Relaxed surfaces of Ba2H2Te (I4/mmm)

Miller indices refer to the conventional cell with roughly a = 4.4 Å, c = 14.1 Å. A slab's termination, or an adsorbate's site, needn't be the most stable one. Unless it was free, the lattice is the bulk crystal's, which may come from another functional.

A (103) slab (10 Ba, 10 H and 5 Te atoms), relaxed in r2SCAN+rVV10:
25
Lattice="4.3845 0 0 -2.1923 9.5153 0 0 0 30.0587" pbc="T T F"
H 2.192 2.379 7.848
Ba 0 9.267 8.537
Ba 0 3.615 8.841
Te 2.192 6.573 8.818
H 0 0.944 9.401
H 0 8.972 11.076
Ba 0 6.363 11.668
Te 2.192 3.409 11.779
Ba 0 0.511 12.082
H 2.192 7.457 12.716
H 0 5.935 14.291
Ba 0 3.33 14.747
Te 2.192 0.424 15.029
Ba 2.192 7.033 15.312
H 2.192 4.428 15.768
H 0 2.906 17.343
Ba 0 0.337 17.977
Te 0 6.954 18.28
Ba 2.192 4 18.391
H 2.192 1.391 18.982
H 2.192 9.419 20.657
Te 0 3.79 21.24
Ba 2.192 6.748 21.218
Ba 2.192 1.096 21.522
H 0 7.984 22.211

A (001) slab (8 Ba, 8 H and 4 Te atoms), relaxed in r2SCAN+rVV10:
20
Lattice="6.2006 0 0 0 6.2006 0 0 0 29.553" pbc="T T F"
Te 0 0 8.604
Ba 3.1 0 9.975
Ba 0 3.1 9.975
H 1.663 1.663 11.379
H 4.537 1.663 11.379
H 1.663 4.537 11.379
H 4.537 4.537 11.379
Ba 0 0 12.628
Ba 3.1 3.1 13.043
Te 3.1 0 14.777
Te 0 3.1 14.777
Ba 0 0 16.51
Ba 3.1 3.1 16.925
H 1.437 1.437 18.174
H 4.764 1.437 18.174
H 1.437 4.764 18.174
H 4.764 4.764 18.174
Ba 3.1 0 19.578
Ba 0 3.1 19.578
Te 3.1 3.1 20.949

A (102) slab (12 Ba, 12 H and 6 Te atoms), relaxed in r2SCAN+rVV10:
30
Lattice="4.3845 0 0 0 16.3108 0 0 0 26.6477" pbc="T T F"
Ba 0 6.999 8.031
H 2.192 8.263 8.489
H 2.192 0.363 8.684
Te 2.192 4.504 8.777
Ba 0 1.739 9.465
Ba 2.192 14.243 9.836
H 0 7.496 10.487
H 0 15.575 10.461
Te 0 11.692 10.62
Ba 2.192 8.878 11.171
Ba 0 5.046 11.668
H 2.192 6.408 12.348
Te 2.192 2.238 12.418
H 2.192 14.486 12.364
Ba 0 15.746 13.162
Ba 2.192 12.066 13.486
Te 0 9.264 14.23
H 0 5.093 14.3
H 0 13.326 14.283
Ba 2.192 6.455 14.979
Ba 0 2.623 15.477
Te 2.192 16.121 16.027
H 2.192 4.005 16.161
H 2.192 12.237 16.186
Ba 0 13.569 16.811
Ba 2.192 9.762 17.183
Te 0 6.998 17.871
H 0 11.138 17.964
H 0 3.239 18.159
Ba 2.192 4.502 18.617

A (105) slab (24 Ba, 24 H and 12 Te atoms), relaxed in r2SCAN+rVV10:
60
Lattice="8.769 0 0 -2.1923 12.9397 0 0 0 29.7803" pbc="T T F"
Te 0 0.66 8.304
H 2.176 5.787 8.393
H 6.6 5.786 8.408
Ba 2.099 3.224 8.64
Ba 6.673 3.226 8.648
H 4.384 3.769 9.585
H 0.004 4.056 9.692
Ba 4.384 6.631 9.704
Ba 0.008 6.712 9.708
Te 2.205 9.383 10.419
Te 6.562 9.287 10.455
Ba -0.085 12.013 10.657
Ba 4.468 12.02 10.664
H 2.321 1.864 10.777
H 6.45 1.865 10.783
H 2.189 12.938 11.842
Ba 0.002 2.548 11.999
H 6.579 12.867 12.038
Ba 4.384 2.66 12.179
Te 2.19 5.486 12.401
Te 6.582 5.464 12.412
Ba -0.005 8.418 13.075
Ba 4.387 8.405 13.08
H -0.027 11.084 13.168
H 4.409 11.079 13.175
H 2.191 9.226 14.329
H 6.576 9.213 14.347
Ba 2.191 11.834 14.31
Ba 6.576 11.843 14.455
Te 2.174 1.803 14.888
Te 6.595 1.792 14.892
Ba 0 4.691 15.325
H 0 7.322 15.434
Ba 4.386 4.7 15.47
H 4.386 7.308 15.451
H 2.168 5.455 16.605
H 6.603 5.45 16.612
Ba 2.19 8.13 16.7
Ba 6.582 8.116 16.705
Te 4.386 11.048 17.379
Te -0.005 11.07 17.368
Ba 4.385 0.935 17.601
H -0.003 3.667 17.742
Ba -0.002 1.047 17.781
H 4.388 3.597 17.938
H 2.319 1.729 18.997
H 6.449 1.73 19.003
Ba 2.109 4.514 19.116
Ba 6.662 4.522 19.123
Te 0.015 7.247 19.325
Te 4.372 7.151 19.362
Ba 6.568 9.823 20.072
Ba 2.193 9.903 20.076
H 6.573 12.478 20.088
H 2.192 12.765 20.195
Ba 2.096 0.369 21.132
Ba 6.67 0.371 21.14
H -0.023 10.748 21.373
H 4.401 10.747 21.387
Te 0 2.935 21.476
